Relaxed structures: I41/amd YSi2(001) on P63/mmc MnSb(10-10)

3 cells of YSi2(001) on 2 of MnSb(10-10), with [010] along [1-210]; the film is strained by +4.3% and −2.8% in the plane and −0.8% along its normal. The learned potential PET-MAD placed the film on the substrate, for up to three pairs of terminations. DFT then relaxed up to 6 Å on each side of the interface, with the rest of the substrate held and the rest of the film rigid, and the same atoms of each slab alone.

The interface (16 Mn, 16 Sb, 24 Si and 12 Y atoms), relaxed in r2SCAN+rVV10:
68
Lattice="4.1246 0 0 0 11.5264 0 0 0 40.96" pbc="T T F"
Sb 0 1.441 6.696
Sb 0 7.204 6.696
Mn 2.062 0 7.886
Mn 2.062 2.882 7.886
Mn 2.062 5.763 7.886
Mn 2.062 8.645 7.886
Sb 0 4.322 9.077
Sb 0 10.086 9.077
Sb 2.062 1.441 10.268
Sb 2.062 7.204 10.268
Mn 0 0 11.459
Mn 0 2.882 11.459
Mn 0 5.763 11.459
Mn 0 8.645 11.459
Sb 2.062 4.322 12.649
Sb 2.062 10.086 12.649
Sb 0 1.441 13.84
Sb 0 7.204 13.84
Mn 2.062 2.886 15.024
Mn 2.062 5.761 15.025
Mn 2.062 11.495 15.01
Mn 2.062 8.617 15.072
Sb 0 4.386 16.227
Sb 0 10.073 16.234
Sb 2.062 1.403 17.357
Sb 2.062 7.054 17.478
Mn 0 2.887 18.408
Mn 0 8.526 18.506
Mn 0 0.054 18.613
Mn 4.124 5.709 18.946
Sb 2.062 9.931 19.577
Sb 2.062 3.933 20.004
Si 0 1.878 20.547
Si 0.001 7.471 20.796
Si 0.002 11.264 21.279
Y 2.063 5.78 22.544
Y 2.063 1.931 22.706
Y 2.063 9.623 22.677
Si 0.001 7.685 23.165
Si 0.001 3.907 23.553
Si 0.001 0.018 23.701
Si 0.001 5.915 24.85
Si 0 1.993 24.934
Si 0.001 9.492 24.871
Y 2.063 0.056 26.111
Y 2.063 3.928 26.066
Y 2.063 7.739 26.098
Si 0.001 1.994 27.235
Si 0.001 5.837 27.235
Si 0.001 9.679 27.235
Si 2.063 1.995 28.38
Si 2.063 5.838 28.38
Si 2.063 9.68 28.38
Y 4.123 0.072 29.547
Y 4.123 3.914 29.547
Y 4.123 7.757 29.547
Si 2.063 1.993 30.683
Si 2.063 5.835 30.683
Si 2.063 9.677 30.683
Si 2.066 0.073 31.983
Si 2.066 3.916 31.983
Si 2.066 7.758 31.983
Y 0.004 1.994 33.132
Y 0.004 5.837 33.132
Y 0.004 9.679 33.132
Si 2.065 0.069 34.266
Si 2.065 3.911 34.266
Si 2.065 7.753 34.266

The strained slab of I41/amd YSi2(001) alone (24 Si and 12 Y atoms), relaxed in r2SCAN+rVV10:
36
Lattice="4.1246 0 0 0 11.5264 0 0 0 25.92" pbc="T T F"
Si 0.004 0.341 6.512
Si 0.004 4.183 6.513
Si 0.004 8.025 6.513
Y 2.066 2.263 7.651
Y 2.066 6.105 7.652
Y 2.066 9.947 7.65
Si 0.003 0.342 8.781
Si 0.003 4.184 8.781
Si 0.003 8.027 8.781
Si 0.005 2.263 10.09
Si 0.005 6.106 10.09
Si 0.005 9.948 10.09
Y 2.067 0.343 11.255
Y 2.067 4.185 11.255
Y 2.067 8.028 11.255
Si 0.004 2.264 12.385
Si 0.004 6.106 12.385
Si 0.004 9.949 12.385
Si 2.066 2.265 13.53
Si 2.066 6.107 13.53
Si 2.066 9.95 13.53
Y 0.002 0.342 14.697
Y 0.002 4.184 14.697
Y 0.002 8.027 14.697
Si 2.066 2.263 15.832
Si 2.066 6.105 15.832
Si 2.066 9.947 15.832
Si 2.07 0.343 17.133
Si 2.07 4.185 17.133
Si 2.07 8.027 17.133
Y 0.008 2.264 18.282
Y 0.008 6.106 18.282
Y 0.008 9.949 18.282
Si 2.068 0.339 19.416
Si 2.068 4.181 19.416
Si 2.068 8.023 19.416
